Relaxed surfaces of Y3SiGe2 (Cmcm)

Miller indices refer to the conventional cell with roughly a = 12.8 Å, b = 10.7 Å, c = 3.9 Å. A slab's termination, or an adsorbate's site, needn't be the most stable one. Unless it was free, the lattice is the bulk crystal's, which may come from another functional.

A (010) slab (8 Ge, 4 Si and 12 Y atoms), relaxed in RPBE:
24
Lattice="3.9496 0 0 0 12.9863 0 0 0 23.7421" pbc="T T F"
Y 2.962 0 7.751
Y 2.962 4.395 7.794
Y 2.962 8.591 7.794
Ge 0.987 2.186 8.142
Ge 0.987 10.8 8.142
Si 0.987 6.493 8.395
Si 2.962 6.493 10.047
Ge 2.962 2.172 10.057
Ge 2.962 10.814 10.057
Y 0.987 0 10.663
Y 0.987 4.348 10.672
Y 0.987 8.638 10.672
Y 2.962 2.145 13.07
Y 2.962 6.493 13.079
Y 2.962 10.841 13.07
Si 0.987 0 13.695
Ge 0.987 4.321 13.685
Ge 0.987 8.665 13.685
Si 2.962 0 15.347
Ge 2.962 4.307 15.601
Ge 2.962 8.679 15.601
Y 0.987 2.098 15.948
Y 0.987 10.888 15.948
Y 0.987 6.493 15.991

A (010) slab with N added as an adsorbate (16 Ge, 1 N, 8 Si and 24 Y atoms), relaxed in RPBE with the first 24 atoms held:
49
Lattice="7.8992 0 0 0 12.9863 0 0 0 23.7421" pbc="T T F"
Y 2.962 0 6.501
Y 6.912 0 6.501
Y 2.962 4.395 6.544
Y 6.912 4.395 6.544
Y 2.962 8.591 6.544
Y 6.912 8.591 6.544
Ge 0.987 2.186 6.892
Ge 4.937 2.186 6.892
Ge 0.987 10.8 6.892
Ge 4.937 10.8 6.892
Si 0.987 6.493 7.145
Si 4.937 6.493 7.145
Ge 2.962 2.172 8.807
Ge 6.912 2.172 8.807
Si 2.962 6.493 8.797
Si 6.912 6.493 8.797
Ge 2.962 10.814 8.807
Ge 6.912 10.814 8.807
Y 0.987 0 9.413
Y 4.937 0 9.413
Y 0.987 4.348 9.422
Y 4.937 4.348 9.422
Y 0.987 8.638 9.422
Y 4.937 8.638 9.422
Y 6.917 2.148 11.791
Y 2.951 6.493 11.84
Y 6.903 6.493 11.832
Y 6.917 10.838 11.791
Y 2.948 2.123 11.862
Y 2.948 10.863 11.862
Si 4.97 0 12.343
Si 0.986 0 12.358
Ge 4.925 4.316 12.442
Ge 4.925 8.67 12.442
Ge 0.98 4.309 12.482
Ge 0.98 8.677 12.482
Si 6.815 0 13.944
Si 3.022 0 14.233
Ge 6.901 4.288 14.345
Ge 6.901 8.698 14.345
Ge 2.942 4.291 14.368
Ge 2.942 8.695 14.368
Y 4.936 2.082 14.697
Y 4.925 6.493 14.749
Y 4.936 10.904 14.697
Y 0.991 1.907 14.828
Y 0.97 6.493 14.767
Y 0.991 11.079 14.828
N 1.781 0 15.58

A (010) slab with N added as an adsorbate (16 Ge, 1 N, 8 Si and 24 Y atoms), relaxed in RPBE with the first 24 atoms held:
49
Lattice="7.8992 0 0 0 12.9863 0 0 0 23.7421" pbc="T T F"
Y 2.962 0 6.501
Y 6.912 0 6.501
Y 2.962 4.395 6.544
Y 6.912 4.395 6.544
Y 2.962 8.591 6.544
Y 6.912 8.591 6.544
Ge 0.987 2.186 6.892
Ge 4.937 2.186 6.892
Ge 0.987 10.8 6.892
Ge 4.937 10.8 6.892
Si 0.987 6.493 7.145
Si 4.937 6.493 7.145
Ge 2.962 2.172 8.807
Ge 6.912 2.172 8.807
Si 2.962 6.493 8.797
Si 6.912 6.493 8.797
Ge 2.962 10.814 8.807
Ge 6.912 10.814 8.807
Y 0.987 0 9.413
Y 4.937 0 9.413
Y 0.987 4.348 9.422
Y 4.937 4.348 9.422
Y 0.987 8.638 9.422
Y 4.937 8.638 9.422
Y 2.962 2.204 11.762
Y 6.912 2.189 11.819
Y 2.962 10.782 11.762
Y 6.912 10.798 11.819
Y 2.962 6.493 11.865
Y 6.912 6.493 11.856
Si 0.927 0 12.346
Si 4.998 0 12.346
Ge 0.978 4.317 12.505
Ge 4.946 4.317 12.505
Ge 0.978 8.669 12.505
Ge 4.946 8.669 12.505
Si 2.962 0 13.606
Si 6.912 0 14.055
Ge 6.912 4.225 14.4
Ge 2.962 4.265 14.407
Ge 2.962 8.721 14.407
Ge 6.912 8.761 14.4
Y 1.148 1.875 14.753
Y 4.776 1.875 14.753
Y 0.969 6.493 14.781
Y 4.956 6.493 14.781
Y 1.148 11.111 14.753
Y 4.776 11.111 14.753
N 2.962 0 15.38
